Relaxed structures: I41md NbP(001) on P4/nmm SnO(001)

5 cells of NbP(001) on 4 of SnO(001), with [120] along [100]; the film is strained by +1.9% and +1.9% in the plane and −1.6% along its normal. The learned potential PET-MAD placed the film on the substrate, for up to three pairs of terminations. DFT then relaxed up to 6 Å on each side of the interface, with the rest of the substrate held and the rest of the film rigid, and the same atoms of each slab alone.

The interface (25 Nb, 40 O, 25 P and 40 Sn atoms), relaxed in r2SCAN+rVV10:
130
Lattice="7.5945 0 0 0 7.5945 0 0 0 50.4" pbc="T T F"
Sn 3.792 1.901 7.116
Sn 7.59 1.901 7.116
Sn 3.792 5.698 7.116
Sn 7.59 5.698 7.116
O 3.792 0.004 8.278
O 7.589 0.004 8.278
O 1.893 1.902 8.278
O 5.69 1.902 8.278
O 3.792 3.801 8.278
O 7.589 3.801 8.278
O 1.893 5.699 8.278
O 5.69 5.699 8.278
Sn 1.894 0.003 9.431
Sn 5.692 0.003 9.431
Sn 1.894 3.801 9.431
Sn 5.692 3.801 9.431
Sn 0 1.899 12.022
Sn 3.797 1.899 12.022
Sn 0 5.696 12.022
Sn 3.797 5.696 12.022
O 0 0 13.174
O 3.797 0 13.174
O 1.899 1.899 13.174
O 5.696 1.899 13.174
O 0 3.797 13.174
O 3.797 3.797 13.174
O 1.899 5.696 13.174
O 5.696 5.696 13.174
Sn 1.899 0 14.325
Sn 5.696 0 14.325
Sn 1.899 3.797 14.325
Sn 5.696 3.797 14.325
Sn 0 1.899 16.793
Sn 3.797 1.899 16.793
Sn 0 5.696 16.793
Sn 3.797 5.696 16.793
O 0 0 17.944
O 3.797 0 17.944
O 1.899 1.899 17.944
O 5.696 1.899 17.944
O 0 3.797 17.944
O 3.797 3.797 17.944
O 1.899 5.696 17.944
O 5.696 5.696 17.944
Sn 1.899 0 19.096
Sn 5.696 0 19.096
Sn 1.899 3.797 19.096
Sn 5.696 3.797 19.096
Sn 0 1.899 21.563
Sn 3.797 1.899 21.563
Sn 0 5.696 21.563
Sn 3.797 5.696 21.563
O 0 0 22.715
O 3.797 0 22.715
O 1.899 1.899 22.715
O 5.696 1.899 22.715
O 0 3.797 22.715
O 3.797 3.797 22.715
O 1.899 5.696 22.715
O 5.696 5.696 22.715
Sn 1.899 0 23.867
Sn 5.696 0 23.867
Sn 1.899 3.797 23.867
Sn 5.696 3.797 23.867
Sn 0.054 1.852 26.442
Sn 3.806 1.854 26.43
Sn 0.051 5.738 26.446
Sn 3.8 5.741 26.433
O 1.937 2.038 27.45
O 1.92 5.56 27.472
O 3.908 7.59 27.538
O 0.007 0.004 27.626
O 5.722 1.895 27.63
O 3.886 3.815 27.576
O 7.562 3.781 27.568
O 5.74 5.701 27.631
Sn 5.704 0.002 28.646
Sn 1.931 3.79 28.585
Sn 5.724 3.798 28.665
Sn 1.788 7.57 29.366
Nb 2.588 2.263 31.176
Nb 1.092 5.289 31.19
Nb 7.162 0.707 31.266
Nb 4.114 6.85 31.251
Nb 5.642 3.775 31.397
P 4.858 1.515 32.039
P 0.334 2.982 32.037
P 3.357 4.573 32.032
P 6.413 6.041 32.045
P 1.845 7.573 32.153
Nb 3.378 0.741 33.993
Nb 6.407 2.243 33.981
Nb 1.847 3.777 33.977
Nb 4.878 5.308 33.981
Nb 0.315 6.81 33.993
P 1.091 1.502 34.911
P 4.127 3.027 34.899
P 7.16 4.524 34.899
P 2.602 6.051 34.912
P 5.644 7.573 34.913
Nb 4.885 1.498 36.793
Nb 0.328 3.017 36.793
Nb 3.366 4.535 36.793
Nb 6.403 6.054 36.793
Nb 1.847 7.573 36.793
P 7.164 0.738 37.704
P 2.607 2.256 37.704
P 5.645 3.775 37.704
P 1.089 5.294 37.704
P 4.126 6.813 37.704
Nb 1.091 1.495 39.58
Nb 4.129 3.014 39.58
Nb 7.167 4.532 39.58
Nb 2.61 6.051 39.58
Nb 5.648 7.57 39.58
P 3.371 0.734 40.517
P 6.408 2.253 40.517
P 1.852 3.772 40.517
P 4.89 5.291 40.517
P 0.333 6.81 40.517
Nb 7.17 0.734 42.449
Nb 2.614 2.253 42.449
Nb 5.651 3.772 42.449
Nb 1.095 5.291 42.449
Nb 4.133 6.81 42.449
P 4.89 1.492 43.291
P 0.334 3.011 43.291
P 3.372 4.53 43.291
P 6.409 6.048 43.291
P 1.853 7.567 43.291

The strained slab of I41md NbP(001) alone (25 Nb and 25 P atoms), relaxed in r2SCAN+rVV10:
50
Lattice="7.5945 0 0 0 7.5945 0 0 0 25.6" pbc="T T F"
Nb 7.196 0.74 6.742
Nb 2.64 2.259 6.742
Nb 5.677 3.777 6.743
Nb 1.121 5.297 6.743
Nb 4.158 6.816 6.742
P 4.918 1.499 7.481
P 0.361 3.018 7.481
P 3.399 4.537 7.481
P 6.437 6.056 7.481
P 1.88 7.575 7.481
Nb 3.399 0.74 9.407
Nb 6.437 2.259 9.407
Nb 1.88 3.778 9.407
Nb 4.918 5.297 9.407
Nb 0.361 6.816 9.407
P 1.121 1.5 10.33
P 4.159 3.018 10.33
P 7.196 4.537 10.33
P 2.64 6.056 10.33
P 5.677 7.575 10.33
Nb 4.918 1.5 12.218
Nb 0.361 3.019 12.218
Nb 3.399 4.537 12.218
Nb 6.437 6.056 12.218
Nb 1.88 7.575 12.218
P 7.197 0.74 13.129
P 2.641 2.258 13.129
P 5.679 3.777 13.129
P 1.122 5.296 13.129
P 4.16 6.815 13.129
Nb 1.125 1.497 15.004
Nb 4.163 3.015 15.004
Nb 7.2 4.534 15.004
Nb 2.644 6.053 15.004
Nb 5.682 7.572 15.004
P 3.404 0.736 15.941
P 6.442 2.255 15.941
P 1.885 3.774 15.941
P 4.923 5.293 15.941
P 0.366 6.812 15.941
Nb 7.204 0.736 17.873
Nb 2.647 2.255 17.873
Nb 5.685 3.774 17.873
Nb 1.128 5.293 17.873
Nb 4.166 6.812 17.873
P 4.924 1.494 18.715
P 0.367 3.013 18.715
P 3.405 4.532 18.715
P 6.443 6.05 18.715
P 1.886 7.569 18.715
